Relaxed structures: R-3m PtCoO2(01-12) on P63/mmc Sc2O2S(0001)

5 cells of PtCoO2(01-12) on 8 of Sc2O2S(0001), with [01-1-1] along [1-100]; the film is strained by +0.2% and −0.8% in the plane and +0.4% along its normal. The learned potential PET-MAD placed the film on the substrate, for up to three pairs of terminations. DFT then relaxed up to 6 Å on each side of the interface, with the rest of the substrate held and the rest of the film rigid, and the same atoms of each slab alone.

The interface (25 Co, 98 O, 25 Pt, 24 S and 48 Sc atoms), relaxed in r2SCAN+rVV10:
220
Lattice="0 6.1096 0 -14.1095 0 0 0 0 43.2" pbc="T T F"
O -10.585 2.038 7.008
O -7.058 2.038 7.008
O -3.53 2.038 7.008
O -0.003 2.038 7.008
O -12.348 5.092 7.008
O -8.821 5.092 7.008
O -5.294 5.092 7.008
O -1.766 5.092 7.008
Sc -12.35 1.018 7.585
Sc -8.823 1.018 7.585
Sc -5.295 1.018 7.585
Sc -1.768 1.018 7.585
Sc -10.586 4.072 7.585
Sc -7.059 4.072 7.585
Sc -3.532 4.072 7.585
Sc -0.004 4.072 7.585
S -12.35 3.054 9.368
S -8.822 3.054 9.368
S -5.295 3.054 9.368
S -1.768 3.054 9.368
S -10.586 6.109 9.368
S -7.059 6.109 9.368
S -3.531 6.109 9.368
S -0.004 6.109 9.368
Sc -12.349 1.016 11.156
Sc -8.822 1.016 11.156
Sc -5.295 1.016 11.156
Sc -1.767 1.016 11.156
Sc -10.586 4.071 11.156
Sc -7.058 4.071 11.156
Sc -3.531 4.071 11.156
Sc -0.003 4.071 11.156
O -10.586 2.036 11.672
O -7.059 2.036 11.672
O -3.531 2.036 11.672
O -0.004 2.036 11.672
O -12.35 5.091 11.672
O -8.823 5.091 11.672
O -5.295 5.091 11.672
O -1.768 5.091 11.672
O -12.346 1.018 13.302
O -8.818 1.018 13.302
O -5.291 1.018 13.302
O -1.764 1.018 13.302
O -10.582 4.073 13.302
O -7.055 4.073 13.302
O -3.527 4.073 13.302
O 0 4.073 13.302
Sc -10.582 2.036 13.826
Sc -7.055 2.036 13.826
Sc -3.527 2.036 13.826
Sc 0 2.036 13.826
Sc -12.346 5.091 13.826
Sc -8.818 5.091 13.826
Sc -5.291 5.091 13.826
Sc -1.764 5.091 13.826
S -10.582 0 15.619
S -7.055 0 15.619
S -3.527 0 15.619
S 0 0 15.619
S -12.346 3.055 15.619
S -8.818 3.055 15.619
S -5.291 3.055 15.619
S -1.764 3.055 15.619
Sc -10.582 2.036 17.411
Sc -7.055 2.036 17.411
Sc -3.527 2.036 17.411
Sc 0 2.036 17.411
Sc -12.346 5.091 17.411
Sc -8.818 5.091 17.411
Sc -5.291 5.091 17.411
Sc -1.764 5.091 17.411
O -12.346 1.018 17.935
O -8.818 1.018 17.935
O -5.291 1.018 17.935
O -1.764 1.018 17.935
O -10.582 4.073 17.935
O -7.055 4.073 17.935
O -3.527 4.073 17.935
O 0 4.073 17.935
O -10.577 2.031 19.532
O -0.005 2.032 19.533
O -12.346 5.094 19.545
O -7.04 2.039 19.572
O -3.542 2.039 19.572
O -8.803 5.099 19.568
O -5.291 5.08 19.612
O -1.78 5.099 19.568
Sc -12.346 1.024 20.051
Sc -8.814 1.028 20.077
Sc -5.29 1.02 20.131
Sc -1.768 1.028 20.078
Sc -10.581 4.066 20.051
Sc -7.057 4.066 20.1
Sc -3.525 4.066 20.101
Sc -0.001 4.066 20.052
S -12.345 3.028 21.78
S -8.857 3.034 21.806
S -1.724 3.036 21.807
S -14.08 0.036 21.85
S -10.61 0.035 21.85
S -7.078 0.053 21.969
S -3.506 0.054 21.971
S -5.29 2.942 21.995
Sc -14.082 4.063 23.523
Sc -10.61 4.062 23.522
Sc -7.144 4.078 23.623
Sc -3.436 4.083 23.628
Sc -12.344 0.987 23.667
Sc -8.986 1 23.721
Sc -1.593 1.002 23.723
Sc -5.301 0.776 23.944
O -5.295 4.908 24.116
O -12.345 4.979 24.079
O -8.928 5.013 24.101
O -1.651 5.019 24.101
O -13.926 2.174 24.294
O -10.756 2.173 24.293
O -7.725 2.365 24.463
O -2.834 2.379 24.47
O -12.339 0.734 25.784
O -9.444 0.715 25.798
O -6.615 0.658 25.759
O -3.951 0.66 25.753
O -1.124 0.716 25.798
Co -13.798 1.842 26.241
Co -10.88 1.842 26.241
Co -8.008 1.835 26.278
Co -2.559 1.837 26.279
Co -5.282 1.854 26.335
Pt -12.339 4.945 26.361
Pt -9.454 4.935 26.382
Pt -1.114 4.936 26.383
Pt -6.661 4.911 26.471
Pt -3.905 4.913 26.469
O -12.339 2.988 26.781
O -9.458 2.981 26.814
O -1.109 2.982 26.815
O -6.659 2.976 26.904
O -3.907 2.978 26.905
O -13.755 1.344 28.078
O -10.923 1.343 28.078
O -8.101 1.328 28.129
O -2.467 1.329 28.13
O -5.283 1.305 28.241
Co -12.339 2.47 28.621
Co -9.51 2.466 28.641
Co -1.058 2.467 28.642
Co -6.692 2.453 28.697
Co -3.875 2.453 28.697
Pt -13.749 5.523 28.652
Pt -10.928 5.523 28.652
Pt -8.118 5.529 28.718
Pt -2.449 5.529 28.72
Pt -5.283 5.529 28.791
O -13.748 3.603 29.191
O -10.928 3.603 29.191
O -8.111 3.601 29.216
O -5.284 3.592 29.237
O -2.457 3.602 29.216
O -12.338 1.954 30.469
O -9.52 1.954 30.48
O -6.699 1.952 30.513
O -3.868 1.952 30.513
O -1.047 1.954 30.48
Pt -12.339 0.035 31.025
Pt -9.517 0.035 31.025
Pt -6.695 0.035 31.025
Pt -3.873 0.035 31.025
Pt -1.051 0.035 31.025
Co -13.749 3.09 31.027
Co -10.927 3.09 31.027
Co -8.105 3.09 31.027
Co -5.283 3.09 31.027
Co -2.461 3.09 31.027
O -12.337 4.222 31.556
O -9.515 4.222 31.556
O -6.694 4.222 31.556
O -3.872 4.222 31.556
O -1.05 4.222 31.556
O -13.748 2.573 32.834
O -10.926 2.573 32.834
O -8.104 2.573 32.834
O -5.282 2.573 32.834
O -2.461 2.573 32.834
Pt -13.75 0.649 33.337
Pt -10.928 0.649 33.337
Pt -8.106 0.649 33.337
Pt -5.284 0.649 33.337
Pt -2.462 0.649 33.337
Co -12.338 3.7 33.381
Co -9.516 3.7 33.381
Co -6.694 3.7 33.381
Co -3.872 3.7 33.381
Co -1.05 3.7 33.381
O -13.748 4.833 33.891
O -10.926 4.833 33.891
O -8.104 4.833 33.891
O -5.283 4.833 33.891
O -2.461 4.833 33.891
O -12.336 3.204 35.223
O -9.514 3.204 35.223
O -6.692 3.204 35.223
O -3.87 3.204 35.223
O -1.049 3.204 35.223
Pt -12.336 1.246 35.647
Pt -9.514 1.246 35.647
Pt -6.692 1.246 35.647
Pt -3.871 1.246 35.647
Pt -1.049 1.246 35.647
Co -13.747 4.421 35.693
Co -10.925 4.421 35.693
Co -8.103 4.421 35.693
Co -5.281 4.421 35.693
Co -2.459 4.421 35.693
O -12.337 5.485 36.216
O -9.515 5.485 36.216
O -6.693 5.485 36.216
O -3.871 5.485 36.216
O -1.049 5.485 36.216

The strained slab of R-3m PtCoO2(01-12) alone (25 Co, 50 O and 25 Pt atoms), relaxed in r2SCAN+rVV10:
100
Lattice="0 6.1096 0 -14.1095 0 0 0 0 24" pbc="T T F"
O -12.335 0.678 6.795
O -9.514 0.678 6.795
O -6.692 0.678 6.795
O -3.87 0.678 6.795
O -1.048 0.678 6.795
Co -13.746 1.74 7.32
Co -10.925 1.74 7.32
Co -8.103 1.74 7.32
Co -5.281 1.74 7.32
Co -2.459 1.74 7.32
Pt -12.336 4.916 7.368
Pt -9.514 4.916 7.368
Pt -6.692 4.916 7.368
Pt -3.87 4.916 7.368
Pt -1.048 4.916 7.368
O -12.335 2.952 7.807
O -9.514 2.952 7.808
O -6.692 2.952 7.808
O -3.87 2.952 7.808
O -1.048 2.952 7.808
O -13.747 1.329 9.134
O -10.925 1.329 9.134
O -8.103 1.329 9.134
O -5.281 1.329 9.134
O -2.459 1.329 9.134
Co -12.336 2.471 9.635
Co -9.514 2.471 9.635
Co -6.692 2.471 9.635
Co -3.87 2.471 9.635
Co -1.048 2.471 9.635
Pt -13.747 5.527 9.674
Pt -10.925 5.527 9.674
Pt -8.103 5.527 9.674
Pt -5.281 5.527 9.674
Pt -2.459 5.527 9.673
O -13.747 3.609 10.184
O -10.925 3.609 10.184
O -8.103 3.609 10.184
O -5.281 3.609 10.184
O -2.459 3.609 10.184
O -12.336 1.958 11.471
O -9.515 1.958 11.471
O -6.693 1.958 11.471
O -3.871 1.958 11.471
O -1.049 1.958 11.471
Pt -12.337 0.039 12.001
Pt -9.515 0.039 12.001
Pt -6.693 0.039 12.001
Pt -3.871 0.039 12.001
Pt -1.049 0.039 12.001
Co -13.747 3.094 12.002
Co -10.925 3.094 12.002
Co -8.103 3.094 12.002
Co -5.281 3.094 12.002
Co -2.459 3.094 12.002
O -12.335 4.226 12.532
O -9.514 4.226 12.532
O -6.692 4.226 12.532
O -3.87 4.226 12.532
O -1.048 4.226 12.532
O -13.746 2.577 13.81
O -10.924 2.577 13.81
O -8.102 2.577 13.81
O -5.281 2.577 13.81
O -2.459 2.577 13.81
Pt -13.748 0.652 14.313
Pt -10.926 0.652 14.313
Pt -8.104 0.652 14.313
Pt -5.282 0.652 14.313
Pt -2.461 0.652 14.313
Co -12.336 3.704 14.357
Co -9.514 3.704 14.357
Co -6.692 3.704 14.357
Co -3.87 3.704 14.357
Co -1.048 3.704 14.357
O -13.746 4.837 14.866
O -10.925 4.837 14.866
O -8.103 4.837 14.866
O -5.281 4.837 14.866
O -2.459 4.837 14.866
O -12.334 3.207 16.198
O -9.512 3.207 16.198
O -6.69 3.207 16.198
O -3.869 3.207 16.198
O -1.047 3.207 16.198
Pt -12.334 1.25 16.623
Pt -9.512 1.25 16.623
Pt -6.691 1.25 16.623
Pt -3.869 1.25 16.623
Pt -1.047 1.25 16.623
Co -13.745 4.425 16.669
Co -10.923 4.425 16.669
Co -8.101 4.425 16.669
Co -5.279 4.425 16.669
Co -2.457 4.425 16.669
O -12.335 5.489 17.191
O -9.513 5.489 17.191
O -6.691 5.489 17.191
O -3.869 5.489 17.191
O -1.047 5.489 17.191
